Relaxed structures from a DFT study of interstitial H in amorphous In-Ga-Zn oxide (In:Ga:Zn = 4:1:1)

They can include metastable forms and reference structures, such as a clean host or a free molecule. Learned potentials proposed many of the starting structures, and made any amorphous part.

A periodic cell (Ga12HIn48O102Zn12, charge -1), relaxed in r2SCAN:
175
Lattice="13.1748 0 0 0 13.1748 0 0 0 13.1748" pbc="T T T"
O 3.837 0.256 0.12
In 1.124 4.12 0.148
In 8.921 4.826 0.214
O 10.148 3.066 0.379
Ga 1.421 6.955 0.542
Ga 11.372 10.11 0.5
O 12.703 8.74 0.554
O 1.871 2.135 0.715
In 4.607 4.76 0.651
In 5.692 12.527 0.781
H 3.427 0.728 0.859
Zn 9.619 1.149 0.891
O 9.661 9.812 0.867
O 2.536 5.428 1.032
O 9.966 6.677 1.05
Zn 0.731 11.925 1.06
Ga 6.769 2.333 1.284
O 3.938 8.514 1.262
Ga 3.112 10.152 1.446
O 7.473 8.192 1.616
O 7.482 11.942 1.821
In 11.531 2.844 1.911
O 12.291 10.929 1.882
O 5.501 3.459 2.03
O 4.512 11.21 2.002
O 11.16 0.835 2.166
O 8.162 4.938 2.231
O 1.369 7.642 2.203
O 8.378 2.008 2.266
O 4.864 6.118 2.3
O 5.835 0.848 2.437
O 0.119 3.754 2.424
Ga 0.235 9.162 2.364
In 5.584 8.153 2.559
In 8.499 10.284 2.55
O 1.664 10.407 2.627
O 0.776 13.137 2.678
In 1.339 1.97 2.776
In 8.813 6.887 2.793
In 2.91 6.582 3.125
In 7.967 0.25 3.316
In 6.296 4.863 3.346
In 11.607 12.351 3.312
O 3.224 2.468 3.432
Zn 9.001 3.612 3.491
O 6.513 9.766 3.611
Ga 4.638 1.323 3.734
O 9.564 11.928 3.734
O 9.334 8.72 3.788
O 12.612 8.6 3.913
O 10.847 3.236 3.961
In 5.325 11.434 3.996
O 6.814 6.898 4.12
In 1.665 11.976 4.209
O 4.077 7.932 4.334
O 3.76 12.856 4.289
O 9.901 5.981 4.355
O 1.885 5.457 4.528
In 12.653 4.218 4.637
O 0.825 2.582 4.793
O 7.657 4.097 4.809
O 6.769 12.662 4.819
In 11.102 7.501 4.94
O 12.739 11.507 4.926
O 4.792 4.753 4.964
In 2.95 3.679 5.091
In 7.599 8.669 5.091
O 5.358 2.087 5.218
O 8.773 1.13 5.35
O 2.164 10.338 5.482
In 5.248 6.604 5.746
In 0.254 9.47 5.659
Zn 8.959 12.207 5.714
O 1.631 0.144 5.882
Zn 8.663 5.572 5.875
O 12.429 5.883 5.854
Zn 6.159 3.727 6.054
O 8.125 10.415 6.051
O 4.822 10.996 6.124
In 10.17 2.4 6.179
In 3.727 9.136 6.157
Ga 0.548 1.586 6.343
In 6.73 0.966 6.437
O 11.445 8.868 6.431
O 5.91 8.486 6.539
O 12.056 0.751 6.618
O 12.09 3.229 6.627
O 8.8 7.63 6.558
In 3.506 12.689 6.582
In 1.506 6.064 6.666
O 2.06 4.03 6.886
O 6.764 5.654 7.029
O 3.595 6.978 7.026
O 0.866 7.969 7.002
O 9.526 4.273 7.146
O 10.296 11.645 7.134
In 12.319 11.956 7.09
In 9.615 9.586 7.324
In 6.541 10.945 7.443
O 4.943 0.543 7.543
O 7.725 12.669 7.51
O 6.62 2.767 7.712
In 11.695 4.892 7.833
O 0.233 10.353 7.776
In 7.23 7.608 8.032
O 9.894 1.411 8.217
O 0.937 1.654 8.226
O 3.29 9.285 8.309
O 2.508 12.081 8.317
In 12.384 8.248 8.375
In 7.771 4.339 8.548
Zn 9.315 12.621 8.549
O 0.61 5.542 8.618
In 11.977 1.575 8.733
Zn 4.851 2.088 8.654
O 7.74 9.568 8.688
Ga 1.876 10.377 8.661
O 11.1 6.569 8.809
Ga 3.904 7.612 8.796
In 1.442 3.589 8.961
O 10.758 9.401 9.013
O 3.461 3.239 9.249
O 5.613 11.305 9.273
O 8.075 6.303 9.426
O 12.296 3.495 9.53
O 5.646 7.708 9.543
O 12.493 12.823 9.489
In 1.411 13.075 9.718
Ga 9.261 2.007 9.858
O 3.117 6.426 9.878
O 9.182 3.801 10.088
O 6.095 4.303 10.166
O 0.17 8.184 10.236
O 1.522 10.833 10.448
O 9.534 11.951 10.355
O 5.008 1.186 10.501
O 7.787 1.228 10.498
In 9.861 6.406 10.462
In 6.253 9.793 10.546
Ga 4.907 12.485 10.52
In 1.126 6.407 10.594
In 3.881 4.626 10.699
O 10.831 1.503 10.786
In 9.894 9.867 10.751
In 6.487 6.225 10.927
O 1.743 1.378 11.101
O 1.725 4.477 11.227
In 11.371 12.691 11.441
In 6.413 2.55 11.471
In 11.304 3.425 11.467
O 4.452 9.517 11.545
O 8.002 9.436 11.566
Zn 3.225 11.068 11.568
O 10.426 8.02 11.73
Zn 3.556 1.571 11.836
In 0.571 9.513 11.819
In 8.063 12.769 11.811
O 11.714 10.592 11.905
O 6.217 11.836 11.889
O 10.678 5.273 11.982
O 4.8 6.157 12.214
O 8.081 6.363 12.164
O 1.988 7.837 12.23
O 4.375 3.299 12.302
Zn 3.98 7.951 12.479
Ga 0.73 1.342 12.643
O 13.087 12.925 12.731
O 12.736 2.783 12.834
O 9.799 12.882 12.9
O 0.059 5.968 12.966
O 6.817 1.035 13.098
O 7.177 3.669 13.067
Zn 11.518 6.862 13.067
In 8.684 8.159 13.091
O 2.016 10.712 13.172

A periodic cell (Ga12HIn48O102Zn12, charge -1), relaxed in HSE06:
175
Lattice="13.1748 0 0 0 13.1748 0 0 0 13.1748" pbc="T T T"
In 1.151 4.118 0.103
O 3.851 0.289 0.152
In 8.923 4.827 0.215
O 10.18 3.092 0.435
Ga 1.395 6.936 0.544
Ga 11.371 10.103 0.498
In 4.582 4.778 0.647
O 12.713 8.751 0.551
O 1.847 2.159 0.752
In 5.696 12.537 0.779
H 3.469 0.784 0.884
Zn 9.646 1.168 0.89
O 9.659 9.807 0.855
O 2.527 5.422 1.023
O 9.946 6.679 1.035
Zn 0.73 11.923 1.072
Ga 6.765 2.333 1.277
O 3.955 8.529 1.261
Ga 3.123 10.161 1.433
O 7.469 8.195 1.596
O 7.464 11.938 1.843
O 12.282 10.918 1.888
In 11.515 2.842 1.971
O 5.516 3.495 1.997
O 4.518 11.219 1.992
O 11.172 0.832 2.189
O 8.158 4.961 2.224
O 1.395 7.664 2.186
O 8.366 1.991 2.266
O 4.853 6.133 2.29
O 5.828 0.864 2.436
Ga 0.245 9.164 2.358
O 0.083 3.699 2.546
In 5.596 8.157 2.545
In 8.492 10.284 2.531
O 1.668 10.416 2.609
O 0.802 13.138 2.702
In 1.336 1.966 2.812
In 8.817 6.905 2.781
In 2.925 6.63 3.119
In 7.954 0.247 3.312
In 6.293 4.886 3.327
In 11.595 12.335 3.305
O 3.217 2.447 3.473
Zn 8.956 3.598 3.469
O 6.504 9.763 3.602
O 9.56 11.943 3.731
Ga 4.639 1.304 3.753
O 9.301 8.739 3.763
O 12.639 8.584 3.914
O 10.785 3.224 3.989
In 5.342 11.431 3.983
O 6.812 6.907 4.107
In 1.684 11.947 4.199
O 9.904 6.022 4.346
O 4.098 7.95 4.324
O 3.783 12.829 4.29
O 1.951 5.512 4.532
In 12.587 4.118 4.699
O 7.647 4.132 4.794
O 6.774 12.657 4.811
O 0.838 2.56 4.868
O 4.808 4.756 4.949
In 11.16 7.465 4.937
O 12.736 11.493 4.909
In 2.953 3.724 5.066
In 7.592 8.675 5.079
O 5.401 2.077 5.202
O 8.743 1.144 5.373
O 2.162 10.292 5.455
In 5.244 6.604 5.734
In 0.258 9.45 5.664
Zn 8.933 12.201 5.711
O 12.444 5.829 5.843
O 1.684 0.082 5.866
Zn 8.645 5.606 5.859
Zn 6.168 3.724 6.035
In 3.745 9.136 6.145
O 8.113 10.406 6.054
O 4.834 10.988 6.131
In 10.058 2.453 6.226
In 6.718 0.957 6.441
Ga 0.622 1.492 6.362
O 11.432 8.848 6.417
O 5.904 8.478 6.524
In 1.504 6.073 6.639
O 8.768 7.639 6.554
In 3.529 12.65 6.602
O 12.134 0.71 6.675
O 11.981 3.207 6.661
O 2.115 4.075 6.873
O 6.733 5.67 7.036
O 3.593 7.003 7.002
O 0.811 7.943 7.006
In 12.293 11.911 7.038
O 9.47 4.308 7.144
O 10.284 11.63 7.131
In 9.601 9.571 7.309
O 4.928 0.56 7.526
In 6.548 10.941 7.457
O 7.718 12.666 7.506
O 6.618 2.774 7.703
O 0.218 10.35 7.761
In 11.696 4.878 7.855
In 7.213 7.615 8.026
O 9.912 1.411 8.232
O 0.976 1.666 8.225
O 3.262 9.279 8.286
O 2.475 12.082 8.316
In 12.356 8.239 8.381
In 7.736 4.36 8.541
Zn 9.313 12.627 8.547
O 0.619 5.523 8.599
In 12.001 1.571 8.719
Zn 4.864 2.094 8.662
O 7.729 9.563 8.67
Ga 1.859 10.377 8.655
O 11.106 6.546 8.82
Ga 3.916 7.621 8.772
In 1.476 3.601 8.903
O 10.728 9.378 9.001
O 3.463 3.242 9.264
O 5.638 11.315 9.286
O 8.057 6.321 9.424
O 12.305 3.483 9.522
O 5.643 7.711 9.535
O 12.518 12.876 9.573
O 3.139 6.422 9.845
In 1.425 13.064 9.752
Ga 9.28 2.039 9.861
O 9.163 3.828 10.036
O 6.089 4.316 10.177
O 0.16 8.17 10.232
O 1.506 10.802 10.441
O 9.542 11.95 10.361
O 5.039 1.198 10.505
O 7.81 1.257 10.509
In 1.164 6.424 10.536
In 9.839 6.389 10.45
Ga 4.908 12.489 10.537
In 6.257 9.811 10.56
In 3.887 4.629 10.699
In 9.905 9.869 10.749
O 10.821 1.534 10.81
In 6.481 6.236 10.922
O 1.764 1.342 11.143
O 1.734 4.524 11.224
In 6.425 2.561 11.471
In 11.349 3.43 11.465
O 8.012 9.418 11.538
O 4.465 9.503 11.539
In 11.372 12.71 11.457
Zn 3.224 11.059 11.553
O 10.413 8.003 11.709
Zn 3.585 1.565 11.837
In 0.571 9.497 11.817
In 8.068 12.797 11.797
O 11.71 10.593 11.908
O 6.245 11.845 11.897
O 10.653 5.248 11.958
O 4.801 6.158 12.208
O 8.065 6.359 12.164
O 1.965 7.806 12.225
O 4.375 3.318 12.303
Zn 3.965 7.952 12.481
Ga 0.738 1.34 12.67
O 12.766 2.8 12.816
O 13.066 12.943 12.773
O 9.79 12.905 12.888
Zn 11.497 6.834 13.049
O 6.807 1.034 13.097
O 7.227 3.636 13.055
O 0.025 5.929 13.052
In 8.679 8.156 13.075
O 2.015 10.7 13.165

A periodic cell (Ga12In48O102Zn12), relaxed in r2SCAN:
174
Lattice="13.1748 0 0 0 13.1748 0 0 0 13.1748" pbc="T T T"
In 1.176 4.116 0.122
O 1.932 10.634 0.119
In 8.933 4.83 0.186
O 10.232 3.111 0.428
Ga 1.391 6.956 0.525
Ga 11.402 10.097 0.487
In 4.606 4.715 0.609
O 12.674 8.697 0.59
In 5.507 12.528 0.644
O 1.981 2.169 0.723
O 9.651 9.867 0.731
Zn 9.741 1.211 0.979
O 2.557 5.447 0.993
O 9.966 6.674 1.032
Zn 0.727 11.958 1.049
Ga 6.756 2.317 1.186
O 3.906 8.464 1.337
O 7.484 11.931 1.446
Ga 3.06 10.097 1.543
O 7.494 8.234 1.598
O 12.303 10.933 1.873
In 11.618 2.906 1.952
O 5.514 3.42 1.993
O 4.46 11.202 2.003
O 11.243 0.907 2.246
O 8.338 1.961 2.232
O 8.167 4.945 2.211
O 1.333 7.618 2.193
O 5.749 0.726 2.346
O 4.893 6.084 2.286
O 0.203 3.796 2.426
Ga 0.216 9.144 2.38
In 8.435 10.262 2.4
In 5.612 8.137 2.567
O 0.805 13.148 2.659
In 1.401 1.979 2.755
In 8.828 6.891 2.798
O 1.657 10.34 2.762
In 7.805 0.163 3.137
In 2.939 6.634 3.068
In 6.302 4.834 3.327
In 11.603 12.354 3.278
O 3.252 2.49 3.51
Zn 8.996 3.599 3.453
O 6.531 9.825 3.556
O 9.501 11.942 3.556
Ga 4.656 1.324 3.704
O 9.321 8.774 3.738
O 12.604 8.625 3.946
O 10.837 3.279 3.954
In 5.255 11.428 3.991
O 6.827 6.938 4.104
In 1.632 12.006 4.213
O 4.102 7.955 4.332
O 3.742 12.89 4.3
O 9.914 6.035 4.383
O 1.908 5.559 4.515
In 12.625 4.239 4.67
O 0.806 2.606 4.784
O 7.714 4.154 4.797
O 6.826 12.568 4.779
O 5.755 2.043 4.941
O 12.678 11.55 4.944
O 4.815 4.73 4.986
In 11.092 7.563 4.979
In 2.892 3.777 5.072
In 7.622 8.75 5.068
O 8.802 1.012 5.495
Zn 9.08 12.159 5.518
O 2.156 10.427 5.557
In 5.279 6.62 5.732
In 0.248 9.542 5.664
O 1.576 0.151 5.897
Zn 8.674 5.596 5.89
O 12.429 5.921 5.872
Zn 6.196 3.668 5.97
O 8.116 10.524 6.08
O 4.789 10.987 6.085
In 10.135 2.396 6.244
In 3.677 9.129 6.159
Ga 0.512 1.607 6.331
In 6.788 0.894 6.409
O 11.448 8.961 6.449
O 8.818 7.714 6.542
O 5.942 8.543 6.53
O 12.022 0.78 6.648
O 12.047 3.263 6.634
In 1.481 6.134 6.65
In 3.457 12.655 6.564
O 1.994 4.101 6.861
O 6.798 5.717 7.011
O 3.618 7.015 7.01
O 0.872 8.038 6.986
O 10.224 11.713 7.136
In 12.281 11.983 7.146
O 9.508 4.286 7.216
O 4.876 0.689 7.318
In 9.602 9.626 7.359
In 6.466 10.846 7.421
O 6.617 2.763 7.638
In 11.691 4.953 7.834
O 0.257 10.421 7.852
In 7.247 7.633 8.037
O 7.366 12.761 8.095
O 0.894 1.725 8.223
O 9.851 1.375 8.264
O 3.276 9.298 8.317
O 2.536 12.145 8.343
In 12.412 8.337 8.389
Zn 4.794 2.199 8.487
In 7.695 4.347 8.531
O 0.587 5.598 8.626
Zn 9.252 12.563 8.604
In 11.934 1.624 8.739
O 7.744 9.608 8.672
Ga 1.927 10.446 8.738
O 11.106 6.653 8.787
Ga 3.91 7.628 8.794
In 1.425 3.657 8.939
O 10.767 9.46 9.034
O 3.427 3.276 9.18
O 5.417 11.306 9.181
O 8.094 6.299 9.415
O 12.199 3.547 9.533
O 5.647 7.779 9.545
O 12.496 12.872 9.476
In 1.4 0.003 9.658
Ga 6.239 12.898 9.806
Ga 9.197 1.851 9.918
O 3.138 6.432 9.87
O 5.999 4.412 10.1
O 5.234 1.255 10.229
O 0.275 8.286 10.206
O 8.617 3.518 10.261
In 9.871 6.507 10.438
O 7.801 0.881 10.549
O 1.705 10.966 10.539
O 9.629 11.95 10.451
In 1.155 6.457 10.59
In 6.216 9.902 10.554
In 3.879 4.594 10.687
O 10.805 1.522 10.826
In 9.915 9.889 10.794
In 6.467 6.291 10.914
O 1.92 1.366 11.073
O 1.726 4.493 11.191
In 6.579 2.635 11.315
In 11.455 12.704 11.45
In 11.367 3.401 11.536
O 7.991 9.306 11.472
O 6.481 11.864 11.494
Zn 3.827 1.37 11.708
O 10.475 8.034 11.742
O 4.499 9.617 11.7
In 0.651 9.581 11.823
Zn 3.322 11.159 11.798
O 10.612 5.237 11.887
O 11.815 10.599 11.914
O 4.449 3.212 12.235
O 4.797 6.172 12.228
O 8.065 6.356 12.154
O 2.003 7.848 12.235
In 8.194 12.648 12.205
Zn 3.989 7.975 12.512
Ga 0.926 1.336 12.624
O 3.863 12.825 12.591
O 0.018 12.96 12.685
O 12.842 2.737 12.806
O 0.053 5.954 12.912
O 6.706 1.023 13.022
O 7.237 3.631 13.03
O 10.007 12.909 13.04
Zn 11.532 6.87 13.073
In 8.684 8.139 13.06
